Relaxed structures: C2/m Y2Si2O7(110) on R-3m RbHoS2(11-20)

4 cells of Y2Si2O7(110) on 2 of RbHoS2(11-20), with [1-12] along [1-100]; the film is strained by +2.0% and −1.8% in the plane and +0.2% along its normal. The learned potential PET-MAD placed the film on the substrate, for up to three pairs of terminations. DFT then relaxed up to 6 Å on each side of the interface, with the rest of the substrate held and the rest of the film rigid, and the same atoms of each slab alone.

The interface (18 Ho, 112 O, 18 Rb, 36 S, 32 Si and 32 Y atoms), relaxed in r2SCAN+rVV10:
248
Lattice="6.9671 0 0 -2.3224 15.2097 0 0 0 53.76" pbc="T T F"
Rb 0.001 0.001 7.398
Rb 2.323 7.606 7.398
S 2.493 2.395 7.681
S -0.166 5.215 7.682
S 4.816 10 7.681
S 2.157 12.82 7.682
Ho 4.647 3.806 8.099
Ho 0.002 11.411 8.099
Ho 1.162 3.805 9.613
Ho 3.485 11.409 9.613
Rb 3.485 0.001 9.654
Rb -1.16 7.606 9.654
S 5.857 2.247 9.794
S 3.435 5.362 9.793
S 1.212 9.852 9.794
S -1.21 12.967 9.793
Rb 0.004 -0.001 11.808
S 2.33 2.349 11.767
Ho 4.645 3.804 11.845
S -0.005 5.257 11.768
Rb 2.326 7.604 11.808
S 4.652 9.954 11.767
Ho 0.001 11.409 11.845
S 2.317 12.861 11.768
Rb 3.484 0 13.814
S 5.806 2.338 13.814
Ho 1.161 3.802 13.814
S 3.484 5.267 13.814
Rb -1.161 7.605 13.814
S 1.161 9.943 13.814
Ho 3.484 11.407 13.814
S -1.161 12.872 13.814
Rb 0 0 15.826
S 2.322 2.338 15.826
Ho 4.645 3.802 15.826
S 0 5.267 15.826
Rb 2.322 7.605 15.826
S 4.645 9.943 15.826
Ho 0 11.407 15.826
S 2.322 12.872 15.826
Rb 3.484 0 17.837
S 5.806 2.338 17.837
Ho 1.161 3.802 17.837
S 3.484 5.267 17.837
Rb -1.161 7.605 17.837
S 1.161 9.943 17.837
Ho 3.484 11.407 17.837
S -1.161 12.872 17.837
Ho 4.665 3.795 19.775
S 0.03 5.273 19.817
Rb 2.321 7.634 19.821
S 4.625 9.956 19.836
S 2.353 2.337 19.871
Ho -0.03 11.419 19.865
S 2.291 12.843 19.917
Rb -2.3 15.16 19.908
S 5.936 2.36 21.814
Ho 1.272 3.895 21.84
S 3.572 5.3 21.756
Rb 5.782 7.614 21.771
S 1.054 9.863 21.861
Ho 3.415 11.295 21.982
S -1.269 12.867 22.027
Rb 1.239 15.036 22.284
Ho 4.864 3.866 23.638
Rb 2.417 7.459 23.691
S 2.616 2.527 23.758
S -0.031 5.415 23.802
Ho -0.174 11.22 23.813
S 4.559 9.695 23.867
S 2.186 12.468 24.012
Rb 0.034 0.685 24.165
O 5.123 3.267 25.831
O 0.363 10.81 25.982
O 0.187 14.551 25.974
O 1.394 7.182 26.114
O 4.818 11.774 26.064
O 4.074 6.771 26.151
Y 2.751 10.852 26.191
O 3.029 14.71 26.22
O 0.752 2.622 26.281
Y -0.684 6.652 26.31
Y 2.876 2.92 26.452
Y -1.825 14.033 26.642
Si 6.387 3.261 26.896
Si 2.771 7.329 26.932
Si 1.537 14.859 26.854
Si -0.894 11.164 26.955
O 2.884 8.923 27.342
O 3.597 1.181 27.442
O -0.388 4.797 27.455
O -1.323 9.897 27.874
O -0.713 12.489 27.868
O 6.141 2.364 28.278
O 1.543 14.012 28.274
O 3.352 3.878 28.381
O 2.604 6.544 28.385
O -0.563 7.431 28.43
O 2.436 11.441 28.356
O -1.818 15.12 28.509
Si -0.92 8.867 29.116
Si 0.106 1.327 29.228
Si 2.024 12.774 29.229
Si 3.09 5.228 29.262
Y 3.827 1.741 29.606
Y -0.292 5.493 29.643
Y 2.607 9.322 29.568
Y -1.364 13.117 29.807
O 1.462 1.982 29.851
O 0.361 9.504 29.905
O 4.449 5.661 30.041
O 3.356 13.276 30.02
O 4.725 8.735 30.067
O 1.81 4.963 30.239
O 5.881 1.115 30.321
O 0.779 12.529 30.265
O 3.506 0.11 31.323
O 3.79 3.168 31.347
O -0.558 3.912 31.323
O -0.274 6.971 31.347
O 2.345 7.714 31.323
O 2.628 10.773 31.347
O -1.719 11.517 31.323
O -1.436 14.576 31.347
Y 1.568 3.328 31.759
Y 4.471 7.13 31.759
Y 0.407 10.933 31.759
Y 3.31 14.735 31.759
Si 5.041 3.75 32.205
Si 0.977 7.552 32.205
Si 3.88 11.354 32.205
Si -0.185 15.157 32.205
O 1.783 1.366 32.924
O 4.686 5.168 32.924
O 0.622 8.97 32.924
O 3.525 12.773 32.924
O 5.312 2.673 33.401
O 1.248 6.475 33.401
O 4.151 10.277 33.401
O 0.087 14.08 33.401
O 5.931 0.176 33.879
O 1.867 3.979 33.879
O 4.77 7.781 33.879
O 0.706 11.584 33.879
Si 5.578 1.595 34.598
Si 1.514 5.397 34.598
Si 4.417 9.2 34.598
Si 0.353 13.002 34.598
Y 2.083 2.018 35.043
Y 4.986 5.821 35.043
Y 0.921 9.623 35.043
Y 3.824 13.425 35.043
O 4.209 1.436 35.479
O -0.138 2.176 35.456
O 0.145 5.238 35.479
O 2.765 5.979 35.456
O 3.048 9.041 35.479
O -1.299 9.781 35.456
O -1.016 12.843 35.479
O 1.604 13.584 35.456
O 1.823 0.449 36.715
O 2.107 3.508 36.74
O 4.726 4.251 36.715
O 5.01 7.31 36.74
O 0.662 8.054 36.715
O 0.945 11.113 36.74
O 3.565 11.856 36.715
O 3.848 14.915 36.74
Y -0.115 3.667 37.151
Y 2.788 7.47 37.151
Y -1.276 11.272 37.151
Y 1.627 15.074 37.151
Si 0.455 0.286 37.598
Si 3.358 4.089 37.598
Si -0.707 7.891 37.598
Si 2.196 11.694 37.598
O 0.1 1.705 38.316
O 3.003 5.507 38.316
O -1.062 9.31 38.316
O 1.842 13.112 38.316
O 3.629 3.012 38.793
O -0.435 6.814 38.793
O 2.468 10.617 38.793
O -1.596 14.419 38.793
O 4.248 0.516 39.271
O 0.184 4.318 39.271
O 3.086 8.12 39.271
O -0.978 11.923 39.271
Si 3.895 1.934 39.99
Si -0.169 5.737 39.99
Si 2.734 9.539 39.99
Si -1.33 13.341 39.99
Y 0.399 2.357 40.436
Y 3.302 6.16 40.436
Y -0.762 9.962 40.436
Y 2.141 13.765 40.436
O 5.146 2.516 40.849
O 1.082 6.318 40.849
O 3.985 10.121 40.849
O -0.079 13.923 40.849
O 2.526 1.775 40.871
O 5.429 5.578 40.871
O 1.365 9.38 40.871
O 4.268 13.182 40.871
O 0.13 0.769 42.021
O 3.033 4.571 42.021
O -1.031 8.374 42.021
O 1.872 12.176 42.021
O 0.435 3.774 42.211
O 3.338 7.576 42.211
O -0.726 11.379 42.211
O 2.177 15.181 42.211
Y 2.245 0.191 42.538
Y 5.148 3.994 42.538
Y 1.084 7.796 42.538
Y 3.987 11.599 42.538
Si 5.801 0.556 42.991
Si 1.737 4.359 42.991
Si 4.64 8.161 42.991
Si 0.576 11.964 42.991
O 5.375 1.972 43.704
O 1.311 5.775 43.704
O 4.214 9.577 43.704
O 0.15 13.38 43.704
O 2.258 3.31 44.129
O 5.161 7.113 44.129
O 1.097 10.915 44.129
O 4 14.718 44.129
O 2.196 0.76 44.703
O 5.099 4.563 44.703
O 1.035 8.365 44.703
O 3.938 12.168 44.703
Si 2.097 2.266 45.41
Si 5 6.068 45.41
Si 0.936 9.871 45.41
Si 3.839 13.673 45.41
Y 5.475 2.696 45.729
Y 1.411 6.498 45.729
Y 4.314 10.301 45.729
Y 0.25 14.103 45.729
O 0.647 2.514 46.075
O 3.55 6.317 46.075
O -0.515 10.119 46.075
O 2.388 13.922 46.075
O 3.421 2.358 46.338
O -0.644 6.161 46.338
O 2.259 9.963 46.338
O -1.805 13.766 46.338

The strained slab of C2/m Y2Si2O7(110) alone (112 O, 32 Si and 32 Y atoms), relaxed in r2SCAN+rVV10:
176
Lattice="6.9671 0 0 -2.3224 15.2097 0 0 0 33.6" pbc="T T F"
O 5.517 3.342 6.58
O 1.446 7.13 6.587
O 4.353 10.942 6.582
O 0.285 14.735 6.587
O 1.312 3.162 6.843
O 0.148 10.762 6.845
O 4.206 6.95 6.853
O 3.046 14.559 6.852
Y 3.457 3.01 7.158
Y -0.613 6.797 7.161
Y 2.293 10.611 7.158
Y -1.774 14.404 7.161
Si -0.132 3.431 7.51
Si 2.763 7.233 7.515
Si -1.296 11.035 7.511
Si 1.602 14.839 7.514
O 3.846 1.15 8.188
O -0.212 4.943 8.199
O 2.686 8.752 8.19
O -1.375 12.549 8.196
O -0.306 2.409 8.805
O 2.591 6.229 8.826
O -1.47 10.019 8.811
O 1.432 13.836 8.827
O 3.546 3.734 9.185
O -0.519 7.53 9.185
O 2.383 11.34 9.183
O -1.678 15.133 9.186
Si 0.229 1.334 9.914
Si 3.131 5.141 9.92
Si -0.933 8.94 9.915
Si 1.97 12.746 9.919
Y 3.791 1.696 10.359
Y -0.27 5.499 10.364
Y 2.63 9.301 10.36
Y -1.431 13.103 10.363
O 1.537 1.91 10.688
O 4.443 5.712 10.692
O 0.377 9.514 10.688
O 3.282 13.316 10.693
O 5.901 1.116 10.886
O 1.84 4.919 10.894
O 4.741 8.721 10.888
O 0.678 12.524 10.893
O 3.508 0.112 12.028
O -0.556 3.914 12.028
O 2.347 7.717 12.028
O -1.717 11.519 12.028
O 3.792 3.171 12.052
O -0.272 6.973 12.052
O 2.63 10.775 12.052
O -1.434 14.578 12.052
Y 1.57 3.33 12.464
Y 4.473 7.132 12.464
Y 0.409 10.935 12.464
Y 3.312 14.737 12.464
Si 5.043 3.752 12.91
Si 0.979 7.554 12.91
Si 3.882 11.357 12.91
Si -0.183 15.159 12.91
O 1.785 1.368 13.629
O 4.688 5.17 13.629
O 0.624 8.973 13.629
O 3.527 12.775 13.629
O 5.314 2.675 14.106
O 1.25 6.477 14.106
O 4.153 10.28 14.106
O 0.089 14.082 14.106
O 5.933 0.178 14.584
O 1.869 3.981 14.584
O 4.772 7.783 14.584
O 0.708 11.586 14.584
Si 5.58 1.597 15.303
Si 1.516 5.399 15.303
Si 4.419 9.202 15.303
Si 0.355 13.004 15.303
Y 2.085 2.02 15.748
Y 4.988 5.823 15.748
Y 0.923 9.625 15.748
Y 3.826 13.428 15.748
O 4.211 1.438 16.184
O -0.136 2.179 16.161
O 0.147 5.241 16.184
O 2.767 5.981 16.161
O 3.05 9.043 16.184
O -1.297 9.784 16.161
O -1.014 12.845 16.184
O 1.606 13.586 16.161
O 1.825 0.451 17.42
O 2.108 3.51 17.445
O 4.728 4.253 17.42
O 5.011 7.312 17.445
O 0.664 8.056 17.42
O 0.947 11.115 17.445
O 3.567 11.858 17.42
O 3.85 14.917 17.445
Y -0.113 3.669 17.856
Y 2.79 7.472 17.856
Y -1.274 11.274 17.856
Y 1.629 15.077 17.856
Si 0.457 0.289 18.303
Si 3.36 4.091 18.303
Si -0.704 7.894 18.303
Si 2.198 11.696 18.303
O 0.102 1.707 19.021
O 3.005 5.51 19.021
O -1.059 9.312 19.021
O 1.844 13.114 19.021
O 3.631 3.014 19.498
O -0.433 6.817 19.498
O 2.47 10.619 19.498
O -1.594 14.421 19.498
O 4.25 0.518 19.976
O 0.186 4.32 19.976
O 3.089 8.123 19.976
O -0.976 11.925 19.976
Si 3.897 1.936 20.695
Si -0.167 5.739 20.695
Si 2.736 9.541 20.695
Si -1.328 13.344 20.695
Y 0.401 2.36 21.141
Y 3.304 6.162 21.141
Y -0.76 9.964 21.141
Y 2.143 13.767 21.141
O 2.528 1.777 21.576
O 5.148 2.518 21.554
O 5.431 5.58 21.576
O 1.084 6.32 21.554
O 1.367 9.382 21.576
O 3.987 10.123 21.554
O 4.27 13.185 21.576
O -0.077 13.925 21.554
O 0.132 0.771 22.726
O 3.035 4.574 22.726
O -1.029 8.376 22.726
O 1.874 12.178 22.726
O 0.437 3.776 22.916
O 3.34 7.578 22.916
O -0.724 11.381 22.916
O 2.179 15.183 22.916
Y 2.247 0.194 23.243
Y 5.15 3.996 23.243
Y 1.086 7.798 23.243
Y 3.989 11.601 23.243
Si 5.803 0.559 23.696
Si 1.739 4.361 23.696
Si 4.642 8.164 23.696
Si 0.578 11.966 23.696
O 5.378 1.975 24.409
O 1.313 5.777 24.409
O 4.216 9.579 24.409
O 0.152 13.382 24.409
O 2.26 3.312 24.834
O 5.163 7.115 24.834
O 1.099 10.917 24.834
O 4.002 14.72 24.834
O 2.198 0.763 25.408
O 5.101 4.565 25.408
O 1.037 8.367 25.408
O 3.94 12.17 25.408
Si 2.099 2.268 26.115
Si 5.002 6.071 26.115
Si 0.938 9.873 26.115
Si 3.841 13.675 26.115
Y 5.477 2.698 26.434
Y 1.413 6.501 26.434
Y 4.316 10.303 26.434
Y 0.252 14.105 26.434
O 0.649 2.517 26.78
O 3.552 6.319 26.78
O -0.513 10.121 26.78
O 2.39 13.924 26.78
O 3.423 2.361 27.043
O -0.642 6.163 27.043
O 2.261 9.966 27.043
O -1.803 13.768 27.043
